Relaxed structures: GaAs0.375Sb0.625/AlAs on In0.625Al0.375P(110)

Each layer is strained to the substrate's lattice, and an alloy is one quasirandom cell.

Bulk GaAs0.375Sb0.625, strained in its (110) plane (GaAs0.375Sb0.625), relaxed in r2SCAN+rVV10:
{"group": "Pm", "cell": {"a": 8.598, "b": 8.099, "c": 11.454, "beta": 90.0}, "sites": [["As", "1a", 0.3769, 0, 0.6329], ["As", "1a", 0.3802, 0, 0.1212], ["As", "1a", 0.872, 0, 0.6331], ["As", "1b", 0.3792, 0.5, 0.6316], ["As", "2c", 0.6202, 0.2465, 0.8712], ["Ga", "1a", 0.1247, 0, 0.7362], ["Ga", "1a", 0.1401, 0, 0.2378], ["Ga", "1a", 0.6121, 0, 0.2422], ["Ga", "1a", 0.6237, 0, 0.7477], ["Ga", "1b", 0.125, 0.5, 0.2468], ["Ga", "1b", 0.1392, 0.5, 0.7436], ["Ga", "1b", 0.6135, 0.5, 0.7548], ["Ga", "1b", 0.6256, 0.5, 0.2529], ["Ga", "2c", 0.3763, 0.2489, 0.5137], ["Ga", "2c", 0.3869, 0.2378, 0.9947], ["Ga", "2c", 0.8608, 0.2491, 0.9858], ["Ga", "2c", 0.8741, 0.2357, 0.5047], ["Sb", "1a", 0.872, 0, 0.1237], ["Sb", "1b", 0.3797, 0.5, 0.1234], ["Sb", "1b", 0.8706, 0.5, 0.1225], ["Sb", "1b", 0.8736, 0.5, 0.6316], ["Sb", "2c", 0.1274, 0.2464, 0.875], ["Sb", "2c", 0.1289, 0.2456, 0.3811], ["Sb", "2c", 0.6214, 0.2449, 0.3828]]}

Bulk AlAs, strained in its (110) plane (AlAs), relaxed in r2SCAN+rVV10:
{"group": "Imm2", "cell": {"a": 3.982, "b": 4.05, "c": 5.727}, "sites": [["Al", "2a", 0, 0, 0.2512], ["As", "2b", 0, 0.5, 0.4988]]}

A superlattice of the two layers (32 Al, 44 As, 32 Ga and 20 Sb atoms), relaxed in r2SCAN:
128
Lattice="8.0992 0 0 0 11.454 0 0 0 33.124" pbc="T T T"
Ga 0.103 5.71 0.998
Ga 3.947 5.71 0.998
Ga 0.002 0.212 1.132
Ga 4.047 0.212 1.132
As 2.025 4.219 1.084
Sb 6.074 4.229 1.117
Sb 2.025 10.073 1.132
Sb 6.074 10.076 1.092
As 0.028 1.511 3.229
As 4.022 1.511 3.229
Ga 2.025 2.936 3.238
Sb 0.047 7.097 3.201
Sb 4.003 7.097 3.201
Ga 6.074 8.591 3.211
Ga 6.074 2.847 3.354
Ga 2.025 8.722 3.358
Ga 0.095 0.095 5.24
Ga 3.955 0.095 5.24
Ga 0.008 5.613 5.33
Ga 4.041 5.613 5.33
As 2.025 10.102 5.347
Sb 6.074 10.068 5.329
As 2.025 4.246 5.352
As 6.074 4.26 5.358
Ga 6.074 2.976 7.421
Ga 2.025 8.772 7.413
Sb 0.027 1.464 7.478
Sb 4.022 1.464 7.478
Ga 2.025 3.054 7.516
Sb 0.037 7.129 7.465
Sb 4.013 7.129 7.465
Ga 6.074 8.663 7.528
As 2.025 4.245 9.684
Sb 6.074 4.266 9.699
Ga 0.118 5.718 9.659
Ga 3.932 5.718 9.659
Sb 2.025 10.068 9.721
Sb 6.074 10.08 9.721
Ga 0.008 0.194 9.77
Ga 4.042 0.194 9.77
As 0.029 1.519 11.832
As 4.021 1.519 11.832
Ga 2.025 2.934 11.82
Sb 0.045 7.099 11.846
Sb 4.005 7.099 11.846
Ga 6.074 8.584 11.835
Ga 6.074 2.85 11.936
Ga 2.025 8.717 11.969
Ga 0.091 0.113 13.834
Ga 3.958 0.113 13.834
As 2.025 4.24 13.949
Sb 6.074 10.086 13.936
As 6.074 4.24 13.978
Ga 0.001 5.608 13.962
Ga 4.048 5.608 13.962
As 2.025 10.115 13.959
Ga 2.025 8.765 16.036
Sb 0.014 1.436 16.085
Sb 4.035 1.436 16.085
Ga 2.025 3.028 16.095
Ga 6.074 3 16.088
Sb 0.018 7.134 16.086
Sb 4.032 7.134 16.086
Ga 6.074 8.7 16.152
As 2.025 4.288 18.213
As 6.074 4.292 18.191
As 2.025 9.991 18.182
As 6.074 10 18.23
Al 0.007 5.674 18.278
Al 4.043 5.674 18.278
Al 0.005 11.382 18.252
Al 4.045 11.382 18.252
As 4.051 1.406 20.207
As 8.098 1.406 20.207
Al 2.025 2.808 20.176
Al 6.074 2.816 20.163
As 4.051 7.141 20.231
As 8.098 7.141 20.231
Al 2.025 8.539 20.173
Al 6.074 8.543 20.204
As 2.025 4.261 22.172
As 6.074 4.262 22.163
Al 0.001 5.678 22.199
Al 4.049 5.678 22.199
As 2.025 9.997 22.162
As 6.074 9.999 22.186
Al 0 11.413 22.195
Al 4.049 11.413 22.195
As 0.001 1.405 24.182
As 4.048 1.405 24.182
Al 2.025 2.823 24.172
Al 6.074 2.82 24.158
As 0.001 7.129 24.18
As 4.049 7.129 24.18
Al 2.025 8.549 24.158
Al 6.074 8.547 24.172
As 6.074 4.263 26.149
As 2.025 9.997 26.148
As 2.025 4.261 26.171
Al 0 5.682 26.166
Al 4.049 5.682 26.166
As 6.074 9.999 26.156
Al 0.001 11.414 26.172
Al 4.049 11.414 26.173
Al 6.074 2.818 28.14
As 4.051 7.136 28.147
As 8.098 7.136 28.147
Al 2.025 8.547 28.133
Al 6.074 8.555 28.14
As 4.051 1.397 28.173
As 8.097 1.397 28.173
Al 2.025 2.812 28.165
As 2.025 4.276 30.145
As 6.074 4.281 30.111
Al 0.004 5.681 30.127
Al 4.045 5.681 30.127
As 2.025 9.99 30.123
As 6.074 9.989 30.137
Al 0.006 11.4 30.17
Al 4.043 11.4 30.17
As 0.018 1.441 32.126
As 4.031 1.441 32.127
Al 6.074 2.783 32.053
As 0.016 7.119 32.113
As 4.034 7.119 32.113
Al 2.025 8.531 32.091
Al 6.074 8.505 32.094
Al 2.025 2.856 32.153
